Relaxed structures from a DFT study of these cases:
- B on Si's site with added H near the interface of SiO2 on Si(001)
- B on Si's site near the interface of SiO2 on Si(001)

They can include metastable forms and reference structures, such as a clean host or a free molecule. Learned potentials proposed many of the starting structures, and made any amorphous part.

A periodic cell (BH7O86Si165, charge -1, net moment 1 μB), relaxed in HSE06:
259
Lattice="12.1738 0 0 0 12.1738 0 -0.3008 0.1299 29.8115" pbc="T T T"
O 0.967 8.329 0.031
O 5.975 6.078 0.125
Si 9.359 11.265 0.125
O 3.813 1.377 0.244
Si 2.459 8.957 0.421
O 10.417 10.112 0.503
Si 2.26 0.924 0.562
Si 7.117 10.57 0.647
Si 5.292 1.912 0.717
Si 4.487 5.558 0.652
Si 7.46 6.622 0.695
Si 11.726 7.686 0.659
Si 11.898 3.909 0.765
Si 9.553 3.291 0.926
O 9.856 0.326 1.022
Si 2.315 10.982 1.702
Si 3.512 7.34 1.835
Si 6.106 0.072 1.946
Si 10.9 9.44 1.94
Si 1.105 2.429 1.971
Si 12.091 5.872 2.006
Si 7.197 8.593 1.95
Si 4.814 3.734 2.077
Si 8.402 4.968 2.059
Si 9.646 1.398 2.242
Si 0.506 10.414 3.182
Si 4.164 11.554 3.163
Si 2.911 3.138 3.326
Si 1.758 6.638 3.272
Si 5.316 8.007 3.252
Si 9.032 9.09 3.347
Si 6.628 4.278 3.427
Si 10.236 5.55 3.405
Si 7.792 0.682 3.455
Si 11.569 1.774 3.466
Si 3.529 1.214 4.572
Si 1.109 8.541 4.553
Si 4.734 9.795 4.641
Si 10.855 3.67 4.707
Si 2.347 4.91 4.732
Si 5.972 6.173 4.652
Si 8.425 10.954 4.686
Si 12.106 12.1 4.738
Si 7.182 2.473 4.804
Si 9.631 7.335 4.773
Si 1.761 0.601 6.025
Si 5.309 1.82 6.034
Si 4.181 5.521 6.047
Si 11.502 7.958 6.023
Si 2.911 9.144 5.98
Si 6.575 10.355 6.021
Si 9.038 3.064 6.092
Si 0.5 4.298 6.054
Si 7.777 6.727 6.068
Si 10.241 11.549 6.061
Si 9.644 1.221 7.411
Si 1.115 2.444 7.371
Si 4.747 3.664 7.386
Si 8.393 4.894 7.424
Si 12.074 6.125 7.397
Si 3.537 7.341 7.385
Si 7.175 8.545 7.419
Si 10.848 9.736 7.417
Si 2.332 10.952 7.381
Si 5.957 12.174 7.388
Si 7.794 0.616 8.738
Si 2.926 3.064 8.739
Si 10.237 5.513 8.748
Si 0.499 10.369 8.742
Si 11.467 1.859 8.753
Si 6.559 4.264 8.767
Si 1.724 6.712 8.753
Si 5.357 7.921 8.773
Si 9.015 9.124 8.776
Si 4.142 11.542 8.756
Si 3.529 1.222 10.079
Si 7.202 2.441 10.103
Si 10.877 3.703 10.119
Si 2.337 4.878 10.111
Si 5.925 6.078 10.149
Si 9.605 7.288 10.14
Si 1.082 8.536 10.09
Si 4.732 9.728 10.134
Si 8.394 10.969 10.106
Si 12.057 12.198 10.087
Si 1.701 0.617 11.438
Si 5.362 1.824 11.429
Si 10.226 11.604 11.442
Si 9.029 3.093 11.45
Si 0.535 4.311 11.495
Si 4.098 5.502 11.546
Si 7.77 6.656 11.494
Si 11.454 7.883 11.459
Si 2.903 9.07 11.466
Si 6.563 10.357 11.466
Si 10.799 9.738 12.739
Si 2.288 10.929 12.737
Si 9.655 1.284 12.793
Si 1.147 2.445 12.818
Si 4.765 3.615 12.82
Si 7.093 8.49 12.793
Si 5.963 12.204 12.813
Si 8.424 4.854 12.903
Si 0.085 6.163 12.892
Si 3.283 7.258 12.948
Si 7.809 0.733 14.134
Si 10.364 5.513 14.132
B 1.653 6.714 14.098
Si 5.228 7.914 14.145
Si 8.937 9.161 14.072
Si 0.486 10.242 14.073
Si 4.097 11.545 14.102
Si 11.477 1.884 14.172
Si 2.969 3.012 14.209
Si 6.536 4.202 14.259
Si 2.166 5.011 15.124
Si 1.127 8.304 15.344
Si 9.692 7.384 15.394
Si 8.364 11.04 15.386
Si -0.113 12.12 15.361
Si 5.903 6.122 15.483
Si 4.751 9.768 15.511
Si 3.529 1.093 15.598
Si 10.882 3.704 15.588
Si 7.117 2.375 15.722
Si 7.897 6.602 16.602
Si 11.348 8.381 16.738
Si 2.801 9.233 16.709
Si 6.435 10.921 16.713
Si 10.3 11.359 16.66
Si 8.856 3.561 16.838
Si 0.696 4.306 16.771
Si 1.744 12.184 16.772
Si 5.498 1.02 16.945
O 8.288 5.081 17.069
O 10.842 9.884 17.104
O 2.211 10.678 17.202
H 3.624 4.63 17.382
Si 4.803 5.526 17.462
O 0.476 5.648 17.657
O 1.183 3.19 17.868
O 7.701 7.601 17.89
H 10.052 12.174 17.879
O 3.106 8.335 18.069
O 6.944 10.2 18.115
O 1.319 0.631 18.224
H 5.833 4.794 18.247
O 11.44 7.795 18.267
O 9.186 3.137 18.394
Si 4.243 7.394 18.747
Si 11.734 6.313 18.791
Si 7.046 8.745 18.811
Si 1.611 2.05 18.918
O 10.351 5.501 18.927
O 5.527 8.307 19.146
Si 4.612 1.309 19.168
O 3.206 2.155 19.212
Si 9.631 4.199 19.539
O 4.331 12.001 19.815
O 5.638 2.096 20.152
O 0.363 6.325 20.175
O 3.72 6.856 20.223
O 7.938 8.878 20.154
O 0.749 2.088 20.296
O 8.378 4.709 20.399
O 10.704 3.468 20.464
H 2.14 11.006 20.633
O 6.071 5.81 20.834
O 10.608 0.925 21.103
O 8.012 1.493 21.087
Si 11.535 2.264 21.101
H 2.401 7.949 21.079
O 8.765 11.181 21.125
Si 3.471 11.409 21.077
Si 4.712 6.43 21.447
Si 6.55 2.042 21.479
Si 7.262 4.961 21.509
Si 8.163 9.733 21.504
Si 9.142 0.48 21.637
Si 0.519 6.974 21.633
O 1.663 8.105 21.679
O 4.216 10.147 21.761
O 6.704 3.544 22.055
O 11.305 7.657 22.069
O 3.352 0.401 22.203
O 4.014 5.279 22.333
O 5.077 7.739 22.304
O 6.748 9.845 22.265
O 9.203 9.064 22.523
O 5.866 1.114 22.63
O 11.806 2.706 22.639
O 0.828 5.73 22.624
Si 5.274 9.306 22.624
O 7.777 5.82 22.782
Si 4.345 1.171 23.208
O 3.912 2.72 23.191
O 9.985 4.597 23.197
Si 10.382 8.249 23.23
O 9.072 0.556 23.255
Si 3.894 4.268 23.586
Si 11.037 3.533 23.799
Si 8.96 5.652 23.866
O 9.715 7.054 24.105
Si 1.101 5.343 24.153
O 11.278 9.151 24.239
O 5.069 9.486 24.231
O 2.479 4.542 24.294
O 11.33 0.246 24.464
Si 9.886 0.952 24.58
O 4.255 0.482 24.681
O 10.157 2.535 24.71
O -0.059 4.343 24.688
O 5.063 4.559 24.673
O 1.154 6.691 25.025
O 1.719 12.005 24.969
O 4.81 7.096 25.171
O 8.413 5.107 25.279
Si 5.464 8.54 25.486
Si 0.245 12.164 25.613
O 7.086 8.503 25.655
Si 3.107 0.118 25.763
Si 11.198 9.382 25.846
O 9.102 0.477 25.891
Si 4.959 5.649 25.863
O 9.614 9.425 26.139
O -0.224 10.756 26.298
Si 1.146 7.386 26.476
O 2.289 8.529 26.511
O 0.339 1.316 26.578
O 11.897 8.148 26.643
O 2.927 1.401 26.743
O 6.299 5.767 26.741
Si 8.098 9.283 26.655
O 3.323 11.019 26.729
Si 7.763 5.093 26.75
O 3.702 5.247 26.774
O 7.495 10.779 26.812
O 4.836 9.009 26.908
O 7.457 3.584 27.217
Si 8.312 12.125 27.178
Si 3.334 9.498 27.271
Si 1.576 1.932 27.47
O 1.768 3.553 27.62
O 1.41 6.209 27.576
O 7.298 1.065 27.737
Si 2.498 5.009 27.811
O 8.734 5.91 27.76
O 8.179 8.504 28.065
Si 7.289 2.528 28.419
O 9.331 11.753 28.374
Si 8.738 7.168 28.813
O 1.285 1.224 28.896
O 3.005 9.405 28.854
H -0.18 4.267 29.165
H 6.031 10.487 29.215
O 5.895 2.583 29.255
O 3.17 5.167 29.275
O 10.265 7.429 29.346
O 8.555 2.813 29.37

A periodic cell (BH7O86Si165, charge -2), relaxed in HSE06:
259
Lattice="12.1738 0 0 0 12.1738 0 -0.3008 0.1299 29.8115" pbc="T T T"
O 0.956 8.334 0.039
O 5.968 6.083 0.137
Si 9.357 11.271 0.135
O 3.813 1.383 0.254
Si 2.452 8.956 0.429
O 10.424 10.129 0.519
Si 2.262 0.926 0.579
Si 5.292 1.918 0.732
Si 4.48 5.561 0.664
Si 7.454 6.625 0.71
Si 11.713 7.694 0.669
Si 7.118 10.575 0.664
Si 11.899 3.917 0.781
Si 9.553 3.302 0.944
O 9.847 0.345 1.017
Si 2.32 10.984 1.715
Si 3.509 7.346 1.848
Si 6.11 0.08 1.963
Si 1.109 2.437 1.984
Si 12.088 5.883 2.018
Si 7.199 8.598 1.966
Si 10.902 9.45 1.957
Si 4.816 3.741 2.091
Si 8.402 4.979 2.078
Si 9.648 1.405 2.252
Si 0.512 10.421 3.198
Si 4.168 11.561 3.181
Si 2.914 3.146 3.341
Si 1.756 6.649 3.287
Si 5.315 8.015 3.267
Si 6.629 4.288 3.444
Si 10.238 5.565 3.423
Si 9.034 9.102 3.363
Si 7.797 0.692 3.471
Si 11.572 1.783 3.478
Si 3.533 1.224 4.588
Si 1.116 8.553 4.573
Si 10.862 3.683 4.72
Si 2.353 4.922 4.746
Si 5.978 6.185 4.669
Si 4.742 9.804 4.661
Si 8.431 10.966 4.706
Si 7.188 2.484 4.821
Si 9.641 7.352 4.793
Si 12.114 12.113 4.754
Si 1.768 0.615 6.044
Si 11.512 7.976 6.048
Si 2.918 9.158 6.003
Si 6.583 10.367 6.045
Si 5.314 1.833 6.05
Si 9.047 3.082 6.107
Si 0.508 4.311 6.069
Si 4.186 5.535 6.065
Si 7.785 6.743 6.085
Si 10.25 11.563 6.079
Si 9.655 1.241 7.425
Si 1.127 2.461 7.391
Si 4.756 3.679 7.403
Si 8.406 4.913 7.441
Si 12.089 6.139 7.417
Si 3.548 7.356 7.407
Si 7.19 8.558 7.444
Si 10.866 9.759 7.444
Si 2.34 10.969 7.405
Si 5.96 12.189 7.407
Si 7.801 0.643 8.745
Si 11.479 1.875 8.772
Si 2.938 3.085 8.762
Si 6.569 4.289 8.783
Si 10.253 5.526 8.767
Si 1.736 6.73 8.779
Si 5.367 7.939 8.796
Si 9.035 9.138 8.8
Si 0.515 10.395 8.78
Si 4.148 11.56 8.783
Si -0.094 0.06 10.127
Si 3.542 1.247 10.107
Si 7.212 2.468 10.117
Si 10.892 3.715 10.141
Si 2.355 4.899 10.14
Si 1.103 8.555 10.122
Si 8.409 10.998 10.105
Si 5.935 6.097 10.174
Si 9.638 7.299 10.167
Si 4.74 9.745 10.16
Si 5.376 1.863 11.449
Si 1.724 0.661 11.491
Si 9.041 3.105 11.468
Si 0.55 4.328 11.519
Si 7.792 6.679 11.505
Si 11.485 7.891 11.501
Si 2.917 9.086 11.509
Si 6.585 10.393 11.463
Si 10.232 11.622 11.452
Si 4.109 5.533 11.585
Si 5.981 0.062 12.812
Si 9.663 1.292 12.815
Si 7.116 8.53 12.779
Si 10.807 9.76 12.753
Si 2.301 10.957 12.769
Si 1.18 2.497 12.884
Si 4.769 3.644 12.859
Si 8.436 4.871 12.912
Si 0.128 6.169 12.934
Si 3.302 7.281 13.011
Si 10.38 5.523 14.129
Si 5.277 7.972 14.144
Si 8.946 9.178 14.086
Si 0.483 10.255 14.087
Si 4.125 11.594 14.103
Si 7.817 0.737 14.159
Si 11.489 1.885 14.192
B 1.677 6.7 14.172
Si 2.995 3.09 14.313
Si 6.55 4.248 14.277
Si 2.357 5.136 15.384
Si 9.686 7.377 15.392
Si 1.123 8.329 15.354
Si 8.366 11.044 15.426
Si -0.088 12.127 15.386
Si 5.908 6.18 15.486
Si 4.747 9.817 15.49
Si 3.543 1.114 15.614
Si 10.89 3.715 15.586
Si 7.12 2.395 15.725
H 3.557 7.597 16.211
Si 7.895 6.592 16.61
Si 11.343 8.385 16.731
Si 2.879 9.071 16.704
Si 6.411 10.918 16.724
Si 10.317 11.365 16.674
Si 8.863 3.566 16.841
Si 0.703 4.281 16.797
Si 1.797 12.111 16.776
Si 4.112 5.721 16.91
Si 5.512 1.033 16.956
O 8.269 5.072 17.104
O 10.832 9.882 17.121
O 2.267 10.615 17.125
H 4.493 4.389 17.535
O 0.43 5.597 17.706
O 1.125 3.13 17.891
O 7.807 7.625 17.877
H 10.072 12.178 17.896
O 6.822 10.143 18.134
O 1.366 0.563 18.234
O 11.42 7.782 18.259
O 3.029 8.506 18.294
O 9.209 3.126 18.391
Si 4.077 7.319 18.661
Si 11.704 6.312 18.811
Si 6.977 8.666 18.777
Si 1.602 1.992 18.92
O 10.317 5.515 18.999
O 5.513 8.042 19
Si 4.608 1.322 19.169
O 3.191 2.146 19.233
Si 9.63 4.173 19.553
O 4.346 12.011 19.824
O 5.619 2.11 20.177
O 0.356 6.343 20.184
O 3.688 6.727 20.172
O 7.809 8.835 20.165
O 0.735 2.005 20.304
O 8.371 4.625 20.435
O 10.717 3.43 20.459
H 2.136 10.997 20.596
O 6.063 5.736 20.817
H 2.374 7.986 21.039
Si 3.465 11.389 21.05
O 10.577 0.882 21.107
O 7.986 1.457 21.1
Si 11.523 2.211 21.094
O 8.719 11.139 21.118
Si 4.692 6.37 21.389
Si 6.529 2.017 21.498
Si 7.247 4.912 21.524
Si 8.107 9.691 21.492
Si 9.111 0.433 21.634
Si 0.53 6.965 21.644
O 1.696 8.072 21.718
O 4.206 10.116 21.724
O 6.699 3.504 22.11
O 11.324 7.657 22.093
O 3.331 0.352 22.211
O 5.054 7.698 22.234
O 4.018 5.241 22.334
O 6.724 9.812 22.312
O 9.179 9.018 22.482
O 5.842 1.078 22.64
O 11.785 2.659 22.637
O 0.814 5.705 22.627
Si 5.238 9.257 22.596
O 7.761 5.793 22.787
Si 4.319 1.134 23.207
O 3.884 2.683 23.2
O 9.983 4.583 23.197
Si 10.36 8.238 23.221
O 9.053 0.5 23.257
Si 3.885 4.236 23.582
Si 11.023 3.502 23.787
Si 8.951 5.635 23.862
O 9.701 7.041 24.1
Si 1.089 5.311 24.152
O 11.229 9.158 24.241
O 5.005 9.426 24.205
O 2.474 4.527 24.299
O 11.309 0.23 24.482
Si 9.859 0.927 24.576
O 4.232 0.453 24.688
O 10.123 2.513 24.693
O -0.065 4.298 24.681
O 5.048 4.513 24.685
O 1.124 6.657 25.032
O 1.692 11.987 24.986
O 4.798 7.055 25.166
O 8.416 5.097 25.285
Si 5.43 8.51 25.469
O 7.052 8.504 25.649
Si 0.22 12.147 25.631
Si 11.164 9.368 25.85
Si 3.085 12.273 25.77
O 9.075 0.466 25.895
Si 4.949 5.612 25.865
O 9.583 9.412 26.155
O -0.252 10.738 26.313
Si 1.118 7.364 26.476
O 2.255 8.514 26.512
O 0.32 1.298 26.601
O 11.867 8.127 26.635
O 2.91 1.384 26.75
O 6.29 5.74 26.741
Si 8.062 9.275 26.659
O 3.3 11.001 26.738
Si 7.761 5.082 26.753
O 3.694 5.225 26.787
O 7.469 10.774 26.828
O 4.803 8.981 26.892
O 7.465 3.571 27.223
Si 8.297 12.115 27.189
Si 3.308 9.478 27.268
Si 1.564 1.918 27.483
O 1.758 3.539 27.637
O 1.395 6.195 27.582
O 7.297 1.059 27.764
Si 2.487 4.998 27.823
O 8.722 5.905 27.769
O 8.142 8.489 28.066
Si 7.291 2.528 28.435
O 9.325 11.74 28.378
Si 8.722 7.165 28.821
O 1.282 1.213 28.913
O 2.993 9.386 28.854
H -0.184 4.277 29.179
H 6.03 10.493 29.233
O 5.894 2.588 29.267
O 3.16 5.169 29.286
O 8.553 2.825 29.387
O 10.247 7.442 29.354

A periodic cell (BH7O86Si165, charge -2), relaxed in HSE06:
259
Lattice="12.1738 0 0 0 12.1738 0 -0.3008 0.1299 29.8115" pbc="T T T"
O 0.959 8.328 0.028
O 5.969 6.079 0.122
Si 9.354 11.266 0.126
O 3.808 1.377 0.239
Si 2.452 8.956 0.42
O 10.415 10.117 0.504
Si 2.256 0.924 0.563
Si 7.113 10.57 0.649
Si 5.287 1.912 0.718
Si 4.481 5.558 0.651
Si 7.453 6.622 0.698
Si 11.718 7.686 0.662
Si 11.894 3.91 0.768
Si 9.549 3.293 0.929
O 9.849 0.333 1.014
Si 2.309 10.982 1.702
Si 3.506 7.34 1.835
Si 6.102 0.073 1.948
Si 10.896 9.441 1.943
Si 1.101 2.429 1.972
Si 12.085 5.873 2.008
Si 7.192 8.593 1.953
Si 4.809 3.735 2.076
Si 8.396 4.969 2.061
Si 9.642 1.399 2.243
Si 0.502 10.414 3.185
Si 4.158 11.555 3.164
Si 2.907 3.138 3.328
Si 1.752 6.639 3.274
Si 5.31 8.007 3.254
Si 9.028 9.09 3.349
Si 6.623 4.279 3.428
Si 10.23 5.551 3.409
Si 7.788 0.683 3.457
Si 11.565 1.774 3.467
Si 3.525 1.215 4.574
Si 1.105 8.542 4.557
Si 4.728 9.796 4.642
Si 10.85 3.67 4.711
Si 2.343 4.912 4.734
Si 5.968 6.174 4.655
Si 8.421 10.955 4.689
Si 12.103 12.102 4.741
Si 7.178 2.474 4.806
Si 9.627 7.336 4.777
Si 1.758 0.602 6.029
Si 5.305 1.822 6.037
Si 11.498 7.959 6.028
Si 2.907 9.146 5.985
Si 6.569 10.356 6.023
Si 9.033 3.065 6.097
Si 0.496 4.3 6.058
Si 4.177 5.522 6.051
Si 7.773 6.728 6.072
Si 10.237 11.551 6.065
Si 9.639 1.222 7.417
Si 1.114 2.446 7.376
Si 4.743 3.666 7.39
Si 8.39 4.895 7.43
Si 12.071 6.126 7.404
Si 3.534 7.342 7.391
Si 7.169 8.547 7.421
Si 10.845 9.739 7.422
Si 2.328 10.954 7.387
Si 5.953 12.176 7.391
Si 7.787 0.619 8.745
Si 2.924 3.068 8.746
Si 11.465 1.863 8.757
Si 6.554 4.268 8.774
Si 10.233 5.515 8.756
Si 1.722 6.713 8.761
Si 5.354 7.922 8.78
Si 9.008 9.127 8.775
Si 0.496 10.371 8.75
Si 4.14 11.545 8.76
Si 3.528 1.225 10.085
Si 7.194 2.445 10.112
Si 10.88 3.705 10.127
Si 2.337 4.881 10.121
Si 9.6 7.295 10.142
Si 1.079 8.538 10.099
Si 4.728 9.731 10.138
Si 8.39 10.97 10.11
Si 12.061 12.205 10.093
Si 5.918 6.079 10.161
Si 5.353 1.836 11.442
Si 10.225 11.607 11.44
Si 1.702 0.631 11.45
Si 9.027 3.096 11.452
Si 0.537 4.311 11.507
Si 7.769 6.657 11.5
Si 11.449 7.872 11.463
Si 2.905 9.066 11.475
Si 6.56 10.356 11.473
Si 4.094 5.503 11.567
Si 10.797 9.739 12.73
Si 2.286 10.932 12.735
Si 9.655 1.286 12.795
Si 1.172 2.46 12.842
Si 4.737 3.613 12.85
Si 7.082 8.486 12.805
Si 5.959 12.208 12.815
Si 8.426 4.855 12.908
Si 0.093 6.164 12.901
Si 3.264 7.256 12.969
Si 7.807 0.735 14.137
Si 10.374 5.506 14.128
B 1.64 6.696 14.107
Si 8.939 9.163 14.067
Si 0.482 10.242 14.069
Si 4.09 11.557 14.105
Si 11.483 1.895 14.16
Si 5.218 7.896 14.161
Si 2.931 3.113 14.277
Si 6.535 4.203 14.257
Si 2.457 5.192 15.32
Si 1.136 8.302 15.33
Si -0.108 12.129 15.342
Si 9.72 7.392 15.377
Si 8.364 11.039 15.387
Si 5.918 6.111 15.497
Si 4.747 9.771 15.503
Si 3.523 1.128 15.579
Si 10.948 3.715 15.588
Si 7.135 2.386 15.724
Si 7.926 6.606 16.575
Si 10.31 11.366 16.645
Si 0.808 4.354 16.727
Si 11.363 8.392 16.73
Si 2.796 9.238 16.701
Si 6.427 10.92 16.709
Si 8.906 3.568 16.814
Si 1.752 12.196 16.751
Si 5.496 1.025 16.929
O 8.357 5.093 17.039
O 10.851 9.894 17.098
O 2.212 10.69 17.194
Si 4.851 5.469 17.46
H 4.02 4.255 17.602
O 0.426 5.653 17.635
O 1.22 3.234 17.876
O 7.747 7.616 17.863
H 10.06 12.184 17.864
O 3.092 8.346 18.069
O 6.911 10.189 18.116
O 1.306 0.654 18.195
H 6.041 5.141 18.318
O 11.429 7.81 18.266
O 9.207 3.147 18.383
Si 4.206 7.344 18.697
Si 11.721 6.322 18.78
Si 7.028 8.719 18.781
Si 1.609 2.067 18.898
O 10.333 5.532 18.98
O 5.52 8.234 19.087
Si 4.613 1.306 19.154
O 3.2 2.133 19.233
Si 9.623 4.205 19.537
O 4.348 11.996 19.814
O 5.634 2.094 20.15
O 7.897 8.865 20.147
O 0.374 6.338 20.159
O 3.704 6.841 20.203
O 0.734 2.087 20.277
O 8.358 4.684 20.402
O 10.684 3.465 20.477
H 2.14 11.01 20.614
O 6.061 5.808 20.852
O 10.599 0.914 21.099
O 8.004 1.486 21.091
Si 11.526 2.258 21.085
H 2.393 7.956 21.063
O 8.75 11.169 21.119
Si 3.471 11.411 21.061
Si 4.691 6.428 21.428
Si 6.541 2.038 21.474
Si 7.249 4.95 21.51
Si 8.142 9.719 21.487
Si 9.133 0.467 21.627
Si 0.522 6.969 21.62
O 1.676 8.089 21.694
O 4.207 10.149 21.76
O 6.691 3.535 22.067
O 11.311 7.657 22.064
O 3.341 0.396 22.197
O 3.994 5.279 22.325
O 5.049 7.736 22.296
O 6.739 9.834 22.272
O 9.191 9.048 22.502
O 5.856 1.108 22.627
O 11.803 2.689 22.631
O 0.814 5.72 22.614
Si 5.259 9.3 22.616
O 7.772 5.807 22.786
O 9.067 0.535 23.25
Si 4.335 1.167 23.197
O 3.9 2.715 23.188
O 9.986 4.59 23.192
Si 10.373 8.244 23.214
Si 3.884 4.266 23.572
Si 11.036 3.52 23.785
Si 8.961 5.644 23.86
Si 1.093 5.334 24.142
O 9.714 7.049 24.096
O 11.259 9.154 24.23
O 5.055 9.48 24.227
O 2.473 4.54 24.292
O 11.324 0.237 24.463
Si 9.879 0.943 24.57
O 4.245 0.478 24.674
O 10.15 2.526 24.698
O -0.062 4.329 24.68
O 5.055 4.556 24.661
O 1.142 6.683 25.015
O 1.71 11.998 24.967
O 4.8 7.092 25.169
O 8.422 5.104 25.28
Si 5.453 8.536 25.48
Si 0.237 12.157 25.611
O 7.074 8.502 25.654
Si 3.1 0.113 25.756
Si 11.186 9.376 25.837
O 9.097 0.473 25.887
Si 4.954 5.642 25.853
O 9.604 9.419 26.139
O -0.232 10.748 26.295
Si 1.138 7.379 26.465
O 2.279 8.525 26.503
O 0.332 1.308 26.578
O 11.887 8.14 26.631
O 2.92 1.395 26.739
Si 7.762 5.091 26.746
O 6.296 5.761 26.728
Si 8.088 9.281 26.654
O 3.315 11.014 26.724
O 3.702 5.238 26.771
O 7.488 10.778 26.81
O 4.825 9.004 26.904
O 7.454 3.583 27.216
Si 8.308 12.123 27.176
Si 3.323 9.494 27.265
Si 1.571 1.926 27.468
O 1.764 3.548 27.617
O 1.406 6.204 27.565
O 7.298 1.065 27.735
Si 2.494 5.005 27.806
O 8.725 5.91 27.761
O 8.168 8.501 28.063
Si 7.286 2.528 28.419
O 9.326 11.748 28.372
Si 8.729 7.168 28.816
O 2.993 9.401 28.848
O 1.281 1.22 28.895
H -0.185 4.268 29.166
H 6.03 10.488 29.215
O 5.891 2.58 29.252
O 3.165 5.168 29.27
O 10.256 7.431 29.346
O 8.552 2.816 29.37
